Relaxed structures: bilayer YPS4

The layers stand free in vacuum.

One layer alone (2 P, 8 S and 2 Y atoms), relaxed in r2SCAN+rVV10:
12
Lattice="6.38 -0.0736 0 -5.668 6.5385 0 0 0 27" pbc="T T F"
S -3.397 4.284 14.327
S -0.631 2.482 15.121
S -0.449 5.666 15.305
P -1.799 4.128 15.516
S 2.164 1.001 16.377
Y 1.392 3.864 16.502
Y 4.775 1.029 17.372
S -2.376 3.971 17.497
P 1.585 0.842 18.358
S 0.948 5.767 18.568
S 0.416 2.487 18.753
S 3.183 0.687 19.547
